Relaxed structures from a DFT study of the aqueous cleavage of the Ge-O bond of GeH(GeH3)2-OH (a cluster model of germanium) by HF with H3O⁺; 3 further explicit waters, its parts already together

They can include metastable forms and fragments. Learned potentials proposed many of the starting structures.

The reactants' complex (1 F, 3 Ge, 18 H and 5 O atoms, charge +1, singlet), relaxed in B3LYP-D4 in a continuum of water:
27
pbc="F F F"
Ge 0.752 2.407 -1.062
Ge 0.661 1.597 1.241
Ge 2.376 0.031 1.991
O -0.982 0.613 1.391
F -0.143 -3.182 0.062
O -1.22 -0.237 -2.774
O -2.604 0.659 -0.578
O 0.751 -1.537 -1.438
O -0.81 -1.786 2.278
H 1.689 3.628 -1.075
H 1.32 1.315 -1.981
H -0.651 2.822 -1.534
H 0.38 2.722 2.258
H 1.947 -0.618 3.32
H 3.681 0.823 2.193
H 2.589 -1.056 0.925
H -0.903 -0.349 1.74
H 0.234 -2.47 -0.583
H -1.705 -0.783 -3.413
H -1.624 0.622 0.586
H -0.867 0.508 -3.289
H -3.35 0.059 -0.423
H -2.162 0.325 -1.397
H 0.038 -1.06 -1.939
H 1.223 -0.851 -0.938
H -0.079 -1.838 2.915
H -0.542 -2.362 1.526

The products' complex (1 F, 3 Ge, 18 H and 5 O atoms, charge +1, singlet), relaxed in B3LYP-D4 in a continuum of water:
27
pbc="F F F"
Ge 1.374 -2.863 -0.117
Ge -0.383 -1.843 1.242
Ge 0.055 0.193 2.523
O 0.642 1.51 -1.843
F -1.656 -1.322 -0.017
O 2.688 1.008 -0.323
O -1.036 2.896 -0.536
O -2.831 1.152 0.48
O -0.597 -0.654 -2.456
H 2.428 -3.459 0.833
H 0.757 -3.976 -0.983
H 2.029 -1.811 -1.026
H -1.21 -2.885 2.026
H -1.205 0.582 3.318
H 1.213 -0.105 3.493
H 0.448 1.336 1.577
H -0.042 2.085 -1.313
H 2.463 1.231 0.595
H 2.841 0.048 -0.311
H 1.432 1.302 -1.235
H -1.72 2.283 -0.152
H -1.522 3.505 -1.113
H -1.017 -0.964 -1.626
H -2.872 1.226 1.447
H -2.473 0.256 0.316
H 0.016 -1.363 -2.709
H 0.18 0.628 -2.09

An intermediate (1 F, 3 Ge, 18 H and 5 O atoms, charge +1, singlet), relaxed in B3LYP-D4 in a continuum of water:
27
pbc="F F F"
Ge 0.224 2.517 2.822
Ge 0.033 1.188 0.787
Ge 1.907 -0.223 0.118
O -0.46 -0.672 2.424
F 0.221 2.567 -0.515
O -1.913 -1.457 -1.44
O -0.895 -2.803 0.71
O -0.073 -0.806 -3.006
O 0.315 1.672 -3.003
H 1.184 1.811 3.798
H 0.78 3.914 2.485
H -1.154 2.667 3.495
H -1.384 0.772 0.363
H 2.78 -0.51 1.355
H 1.423 -1.562 -0.468
H 2.755 0.51 -0.94
H 0.302 -0.88 2.987
H 0.263 2.055 -2.091
H -1.558 -1.959 -0.662
H -2.302 -0.651 -1.062
H -0.612 -1.482 1.884
H -1.43 -3.55 1.024
H -0.036 -3.187 0.47
H 0.079 0.236 -2.986
H 0.75 -1.23 -2.704
H -0.36 2.134 -3.525
H -0.837 -1.072 -2.323

An intermediate (1 F, 3 Ge, 18 H and 5 O atoms, charge +1, singlet), relaxed in B3LYP-D4 in a continuum of water:
27
pbc="F F F"
Ge 2.432 -0.424 -2.7
Ge 0.824 -0.109 -0.897
Ge -1.567 0.019 -1.369
O 0.755 -2.221 -0.472
F -0.274 3.266 0.897
O 1.1 2.12 -1.082
O -0.105 -0.37 3.015
O -1.615 1.683 2.1
O -0.928 -2.551 1.515
H 2.212 0.674 -3.756
H 2.2 -1.808 -3.333
H 3.869 -0.337 -2.156
H 1.322 0.097 0.537
H -1.889 -0.982 -2.494
H -2.383 -0.36 -0.118
H -1.94 1.442 -1.82
H 0.096 -2.414 0.271
H -0.852 2.572 1.407
H 0.59 2.592 -0.379
H 0.483 -2.763 -1.231
H 0.776 2.477 -1.926
H -0.111 -0.465 3.981
H 0.825 -0.22 2.778
H -1.061 0.932 2.443
H -2.266 1.274 1.505
H -1.811 -2.326 1.183
H -0.681 -1.798 2.102
